Relaxed structures: Fm-3m BaS(100) on Pbam Pb3O4(100)

5 cells of BaS(100) on 3 of Pb3O4(100), with [031] along [010]; the film is strained by +2.1% and −2.1% in the plane and +0.3% along its normal. The learned potential PET-MAD placed the film on the substrate, for up to three pairs of terminations. DFT then relaxed up to 6 Å on each side of the interface, with the rest of the substrate held and the rest of the film rigid, and the same atoms of each slab alone.

The interface (30 Ba, 84 O, 63 Pb and 30 S atoms), relaxed in r2SCAN+rVV10:
207
Lattice="0 9.8833 0 -10.317 0 0 0 0 56" pbc="T T F"
O -8.593 1.006 7.515
O -5.154 1.006 7.515
O -1.715 1.006 7.515
O -10.315 8.006 7.546
O -6.876 8.006 7.546
O -3.437 8.006 7.546
Pb -10.314 0.054 8.432
Pb -6.875 0.054 8.432
Pb -3.436 0.054 8.432
Pb -8.596 6.942 8.527
Pb -5.157 6.942 8.527
Pb -1.718 6.942 8.527
Pb -8.596 3.101 8.565
Pb -5.157 3.101 8.565
Pb -1.718 3.101 8.565
O -10.315 1.98 9.566
O -6.876 1.98 9.566
O -3.437 1.98 9.566
O -8.597 8.987 9.609
O -5.158 8.987 9.609
O -1.719 8.987 9.609
O -8.598 4.048 10.808
O -5.159 4.048 10.808
O -1.72 4.048 10.808
O -6.881 6.847 10.896
O -3.442 6.847 10.896
O -0.003 6.847 10.896
Pb -8.594 1.833 11.892
Pb -5.155 1.833 11.892
Pb -1.716 1.833 11.892
Pb -6.878 4.949 11.923
Pb -3.439 4.949 11.923
Pb 0 4.949 11.923
Pb -8.601 8.053 11.926
Pb -5.162 8.053 11.926
Pb -1.723 8.053 11.926
O -6.878 3.029 12.925
O -3.439 3.029 12.925
O 0 3.029 12.925
O -8.598 5.833 13.023
O -5.159 5.833 13.023
O -1.72 5.833 13.023
O -8.598 0.891 14.211
O -5.159 0.891 14.211
O -1.72 0.891 14.211
O -6.878 7.971 14.308
O -3.439 7.971 14.308
O 0 7.971 14.308
Pb -6.878 0 15.319
Pb -3.439 0 15.319
Pb 0 0 15.319
Pb -8.598 3.094 15.266
Pb -5.159 3.094 15.266
Pb -1.72 3.094 15.266
Pb -8.598 6.789 15.372
Pb -5.159 6.789 15.372
Pb -1.72 6.789 15.372
O -6.878 1.912 16.329
O -3.439 1.912 16.329
O 0 1.912 16.329
O -8.598 8.992 16.427
O -5.159 8.992 16.427
O -1.72 8.992 16.427
O -8.598 4.051 17.615
O -5.159 4.051 17.615
O -1.72 4.051 17.615
O -6.878 6.854 17.712
O -3.439 6.854 17.712
O 0 6.854 17.712
Pb -8.598 1.848 18.67
Pb -5.159 1.848 18.67
Pb -1.72 1.848 18.67
Pb -6.878 4.942 18.723
Pb -3.439 4.942 18.723
Pb 0 4.942 18.723
Pb -8.598 8.036 18.776
Pb -5.159 8.036 18.776
Pb -1.72 8.036 18.776
O -6.878 3.029 19.733
O -3.439 3.029 19.733
O 0 3.029 19.733
O -8.598 5.833 19.831
O -5.159 5.833 19.831
O -1.72 5.833 19.831
O -8.598 0.891 21.019
O -5.159 0.891 21.019
O -1.72 0.891 21.019
O -6.878 7.971 21.116
O -3.439 7.971 21.116
O 0 7.971 21.116
Pb -6.878 0 22.127
Pb -3.439 0 22.127
Pb 0 0 22.127
Pb -8.598 3.094 22.074
Pb -5.159 3.094 22.074
Pb -1.72 3.094 22.074
Pb -8.598 6.789 22.18
Pb -5.159 6.789 22.18
Pb -1.72 6.789 22.18
O -6.878 1.912 23.138
O -3.439 1.912 23.138
O 0 1.912 23.138
O -8.598 8.992 23.235
O -5.159 8.992 23.235
O -1.72 8.992 23.235
O -8.598 4.051 24.423
O -5.159 4.051 24.423
O -1.72 4.051 24.423
O -6.878 6.854 24.52
O -3.439 6.854 24.52
O 0 6.854 24.52
Pb -1.722 1.827 25.297
Pb -10.306 4.934 25.529
Pb -6.882 4.936 25.534
Pb -3.444 4.934 25.52
Pb -8.6 8.035 25.549
Pb -5.153 8.047 25.544
Pb -5.156 1.842 25.566
Pb -8.575 1.857 25.629
Pb -1.721 8.008 25.603
O -3.411 3.034 26.548
O -0.065 3.011 26.514
O -6.835 3.054 26.558
O -1.732 5.812 26.619
O -8.59 5.821 26.657
O -5.148 5.845 26.653
O -8.543 0.72 27.712
O -1.769 0.861 27.701
O -0.005 7.815 27.827
O -5.204 0.918 27.906
O -3.459 7.996 27.947
O -6.868 7.866 27.953
Pb -1.676 3.001 28.519
Pb -10.315 9.854 28.693
Pb -8.626 6.768 28.932
Pb -5.127 6.785 28.876
Pb -5.283 3.009 28.979
Pb -1.719 6.803 28.99
Pb -6.907 9.797 28.956
Pb -3.42 0.017 29.104
O -3.402 2.028 29.83
O -0.21 1.751 29.89
O -8.732 8.948 29.921
O -1.603 8.918 29.903
O -6.855 1.719 30.086
O -5.127 8.964 30.076
Pb -8.735 2.974 30.182
S -0.786 6.054 32.242
Ba -1.987 3.057 32.294
S -5.02 4.22 32.324
Ba -10.159 9.122 32.289
Ba -5.862 1.103 32.49
Ba -3.99 7.237 32.488
S -2.877 0.183 32.737
S -9.005 2.276 32.68
Ba -8.013 5.293 32.745
S -7.034 8.099 32.694
S -1.868 3.215 35.608
Ba -4.934 4.175 35.648
Ba -0.854 6.169 35.614
Ba -2.868 0.235 35.749
S -5.994 1.251 35.721
S -3.92 7.133 35.656
S -10.114 9.115 35.663
Ba -9.099 2.189 35.755
S -8.059 5.176 35.757
Ba -7.029 8.185 35.75
S -2.893 0.237 38.899
Ba -5.988 1.226 38.899
S -9.084 2.214 38.899
Ba -1.862 3.202 38.899
S -4.957 4.191 38.899
Ba -8.052 5.179 38.899
S -0.83 6.167 38.899
Ba -3.925 7.156 38.899
S -7.02 8.144 38.899
Ba -10.115 9.132 38.899
Ba -2.893 0.237 42.102
S -5.988 1.226 42.102
Ba -9.084 2.214 42.102
S -1.862 3.202 42.102
Ba -4.957 4.191 42.102
S -8.052 5.179 42.102
Ba -0.83 6.167 42.102
S -3.925 7.156 42.102
Ba -7.02 8.144 42.102
S -10.115 9.132 42.102
S -2.893 0.24 45.317
Ba -5.984 1.225 45.309
S -9.083 2.217 45.317
Ba -1.857 3.202 45.309
S -4.957 4.194 45.317
Ba -8.047 5.178 45.309
S -0.83 6.17 45.317
Ba -3.92 7.155 45.309
S -7.02 8.147 45.317
Ba -10.111 9.132 45.309
Ba -2.889 0.23 48.448
S -5.983 1.22 48.444
Ba -9.08 2.207 48.448
S -1.857 3.197 48.444
Ba -4.953 4.184 48.448
S -8.047 5.174 48.444
Ba -0.826 6.16 48.448
S -3.92 7.15 48.444
Ba -7.016 8.137 48.448
S -10.11 9.127 48.444

The strained slab of Fm-3m BaS(100) alone (30 Ba and 30 S atoms), relaxed in r2SCAN+rVV10:
60
Lattice="0 9.8833 0 -10.317 0 0 0 0 30.24" pbc="T T F"
S -2.873 0.26 7.177
Ba -5.969 1.246 7.171
S -9.065 2.238 7.177
Ba -1.843 3.223 7.17
S -4.938 4.214 7.175
Ba -8.033 5.199 7.173
S -0.812 6.191 7.177
Ba -3.904 7.177 7.169
S -7.001 8.166 7.177
Ba -10.095 9.153 7.171
Ba -2.875 0.265 10.311
S -5.974 1.255 10.303
Ba -9.066 2.239 10.311
S -1.846 3.231 10.304
Ba -4.942 4.218 10.31
S -8.038 5.209 10.304
Ba -0.815 6.194 10.31
S -3.914 7.186 10.303
Ba -6.999 8.169 10.312
S -10.1 9.161 10.305
S -2.877 0.266 13.522
Ba -5.973 1.254 13.522
S -9.068 2.243 13.522
Ba -1.846 3.231 13.522
S -4.941 4.219 13.522
Ba -8.036 5.208 13.522
S -0.814 6.196 13.522
Ba -3.909 7.184 13.522
S -7.004 8.173 13.522
Ba -10.099 9.161 13.522
Ba -2.877 0.266 16.725
S -5.973 1.254 16.725
Ba -9.068 2.243 16.725
S -1.846 3.231 16.725
Ba -4.941 4.219 16.725
S -8.036 5.208 16.725
Ba -0.814 6.196 16.725
S -3.909 7.184 16.725
Ba -7.004 8.173 16.725
S -10.099 9.161 16.725
S -2.877 0.269 19.94
Ba -5.968 1.254 19.932
S -9.067 2.246 19.94
Ba -1.841 3.231 19.932
S -4.941 4.223 19.94
Ba -8.031 5.207 19.932
S -0.814 6.199 19.94
Ba -3.904 7.184 19.932
S -7.004 8.176 19.94
Ba -10.095 9.161 19.932
Ba -2.874 0.259 23.071
S -5.967 1.249 23.067
Ba -9.064 2.236 23.071
S -1.841 3.226 23.067
Ba -4.937 4.212 23.071
S -8.031 5.203 23.067
Ba -0.81 6.189 23.071
S -3.904 7.179 23.067
Ba -7 8.166 23.071
S -10.094 9.156 23.067
